Relaxed structures: Pmna PdP2O6(210) on C2/m As2Te3(001)

1 cell of PdP2O6(210) on 2 of As2Te3(001), with [001] along [010]; the film is strained by −3.0% and −4.8% in the plane and +2.7% along its normal. The learned potential PET-MAD placed the film on the substrate, for up to three pairs of terminations. DFT then relaxed up to 6 Å on each side of the interface, with the rest of the substrate held and the rest of the film rigid, and the same atoms of each slab alone.

The interface (24 As, 60 O, 20 P, 10 Pd and 36 Te atoms), relaxed in r2SCAN+rVV10:
150
Lattice="4.0217 0 0 0 14.6534 0 0 0 61.44" pbc="T T F"
As 2.025 6.978 6.855
As 0.015 14.304 6.855
Te 0.003 2.103 7.702
Te 2.014 9.429 7.702
Te 0.014 5.908 8.292
Te 2.025 13.234 8.292
As 2.007 1.299 9.671
As 4.018 8.626 9.671
Te 2.012 3.805 10.768
Te 0.001 11.132 10.768
Te 4.02 0.297 11.424
Te 2.009 7.623 11.424
As 0 2.824 12.52
As 2.011 10.151 12.52
Te 0 5.442 13.98
Te 2.011 12.769 13.98
Te 2.011 1.92 14.451
Te 0 9.246 14.451
As 2.011 4.353 15.478
As 0 11.679 15.478
As 0 0.545 16.732
As 2.011 7.871 16.732
Te 0 2.978 17.758
Te 2.011 10.305 17.758
Te 0 6.782 18.23
Te 2.011 14.108 18.23
As 2.011 2.074 19.689
As 0 9.4 19.689
Te 2.011 4.606 20.775
Te 0 11.932 20.775
Te 0 1.101 21.424
Te 2.011 8.428 21.424
As 0 3.634 22.51
As 2.011 10.96 22.51
Te 0 6.252 23.97
Te 2.011 13.579 23.97
Te 2.011 2.729 24.441
Te 0 10.056 24.441
As 2.011 5.162 25.467
As 0 12.489 25.467
As 0 1.354 26.721
As 2.011 8.681 26.721
Te 0 3.788 27.748
Te 2.011 11.114 27.748
Te 2.011 0.265 28.219
Te 0 7.591 28.219
As 2.011 2.883 29.679
As 0 10.21 29.679
Te 2 5.411 30.782
Te 0.011 12.737 30.784
Te 0.004 1.844 31.38
Te 2.006 9.172 31.381
As 0.022 4.343 32.514
As 1.987 11.67 32.517
Te 4.015 6.897 34.081
Te 2.013 14.225 34.084
Te 1.998 3.33 34.252
Te 0.013 10.656 34.253
As 1.98 5.654 35.327
As 0.027 12.98 35.33
O 3.751 1.437 35.908
O 2.277 8.766 35.906
P 0.416 1.427 37.206
O 1.466 2.624 37.235
P 1.591 8.754 37.205
O 0.541 9.952 37.235
O 1.145 0.175 37.649
O 0.862 7.502 37.646
Pd 2.096 5.919 37.664
Pd 3.931 13.246 37.667
O 3.22 4.248 37.866
O 2.808 11.574 37.868
O 3.479 1.831 38.44
P 2.469 3.047 38.392
O 2.55 9.158 38.439
P 3.56 10.373 38.392
O 1.663 3.108 39.641
O 2.604 6.384 39.627
O 0.345 10.432 39.642
O 3.422 13.71 39.63
P 1.879 6.401 40.926
P 0.127 13.729 40.928
O 1.114 0.326 40.97
O 0.895 7.654 40.972
O 1.058 5.219 41.352
O 0.946 12.546 41.355
Pd 2.079 3.534 41.543
Pd 3.947 10.859 41.542
O 2.97 1.793 41.793
O 3.057 9.117 41.794
O 2.915 6.699 42.107
O 3.115 14.032 42.111
P 2.122 0.613 42.17
P 3.905 7.937 42.17
O 1.357 0.553 43.446
O 2.655 4.02 43.377
O 0.646 7.877 43.449
O 3.365 11.348 43.374
P 1.891 3.963 44.655
O 0.899 5.199 44.712
P 0.107 11.287 44.653
O 1.101 12.522 44.718
O 1.071 2.774 45.049
O 0.927 10.098 45.043
Pd 2.004 1.06 45.276
Pd 4.018 8.383 45.276
O 3.088 6.668 45.507
O 2.937 13.999 45.504
O 2.915 4.241 45.836
O 3.115 11.574 45.84
P 3.905 5.479 45.9
P 2.122 12.808 45.899
O 2.655 1.562 47.107
O 3.365 8.89 47.103
O 0.646 5.419 47.178
O 1.357 12.749 47.175
P 1.891 1.505 48.385
O 0.899 2.741 48.441
P 0.107 8.829 48.383
O 1.101 10.064 48.447
O 1.071 0.316 48.779
O 0.927 7.64 48.772
Pd 0.072 5.9 49.057
Pd 1.931 13.229 49.056
O 3.074 4.221 49.248
O 2.945 11.547 49.252
O 2.908 1.789 49.576
P 3.895 3.028 49.629
O 3.112 9.113 49.575
P 2.127 10.352 49.633
O 0.673 3.014 50.893
O 1.331 10.333 50.899
O 3.688 6.322 50.972
O 2.335 13.646 50.971
O 0.485 0.216 52.14
O 1.516 7.545 52.146
P 0.465 6.386 52.244
P 1.535 13.712 52.242
O 2.745 1.905 52.598
O 3.281 9.229 52.609
Pd 3.918 3.503 52.7
O 1.132 5.117 52.735
Pd 2.117 10.832 52.702
O 0.876 12.441 52.737
P 3.52 0.787 53.31
P 2.503 8.11 53.318
O 3.508 6.861 53.408
O 2.514 14.189 53.404
O 0.191 1.109 54.552
O 1.81 8.431 54.56

The strained slab of Pmna PdP2O6(210) alone (60 O, 20 P and 10 Pd atoms), relaxed in r2SCAN+rVV10:
90
Lattice="4.0217 0 0 0 14.6534 0 0 0 32" pbc="T T F"
O 3.738 1.135 6.713
O 2.294 8.463 6.712
O 1.456 2.584 7.916
O 0.554 9.912 7.917
P 0.432 1.349 7.959
P 1.578 8.676 7.958
O 1.212 0.198 8.606
O 3.109 4.298 8.611
Pd 1.929 5.917 8.61
O 0.797 7.525 8.603
O 2.922 11.624 8.615
Pd 0.081 13.243 8.615
P 2.434 3.026 9.088
P 3.598 10.352 9.09
O 3.49 1.874 9.17
O 2.542 9.199 9.169
O 1.636 3.079 10.356
O 2.683 6.446 10.387
O 0.374 10.403 10.357
O 3.344 13.773 10.39
O 1.11 0.335 11.703
P 1.886 6.42 11.658
O 0.899 7.662 11.705
P 0.121 13.748 11.661
O 1.07 5.223 12.031
O 0.935 12.549 12.034
Pd 2.084 3.533 12.247
Pd 3.942 10.859 12.246
O 2.973 1.796 12.523
O 3.055 9.12 12.524
O 2.915 6.706 12.836
O 3.115 14.04 12.84
P 2.122 0.62 12.899
P 3.905 7.944 12.899
O 2.655 4.027 14.106
O 3.365 11.355 14.103
O 1.357 0.561 14.175
O 0.646 7.884 14.178
P 1.891 3.97 15.384
O 0.899 5.206 15.441
P 0.107 11.295 15.382
O 1.101 12.529 15.446
O 1.071 2.781 15.778
O 0.927 10.105 15.771
Pd 2.004 1.067 16.005
Pd 4.018 8.39 16.005
O 3.088 6.675 16.236
O 2.937 14.007 16.233
O 2.915 4.248 16.565
P 3.905 5.486 16.629
O 3.115 11.582 16.569
P 2.122 12.815 16.628
O 2.655 1.569 17.836
O 3.365 8.897 17.832
O 0.646 5.426 17.907
O 1.357 12.756 17.904
P 1.891 1.512 19.113
P 0.107 8.837 19.111
O 0.899 2.748 19.171
O 1.101 10.071 19.176
O 1.071 0.323 19.508
O 0.927 7.647 19.501
Pd 0.072 5.907 19.786
Pd 1.931 13.236 19.785
O 3.074 4.228 19.977
O 2.945 11.554 19.981
O 2.908 1.796 20.305
O 3.112 9.12 20.304
P 3.895 3.036 20.358
P 2.127 10.359 20.362
O 0.673 3.021 21.622
O 1.331 10.341 21.628
O 3.688 6.329 21.701
O 2.335 13.654 21.7
O 0.485 0.224 22.869
O 1.516 7.552 22.875
P 0.465 6.393 22.973
P 1.535 13.719 22.971
O 2.745 1.912 23.327
O 3.281 9.236 23.338
Pd 3.918 3.51 23.429
Pd 2.117 10.839 23.431
O 1.132 5.124 23.464
O 0.876 12.448 23.466
P 3.52 0.794 24.039
P 2.503 8.118 24.047
O 3.508 6.868 24.137
O 2.514 14.196 24.133
O 0.191 1.116 25.281
O 1.81 8.439 25.289
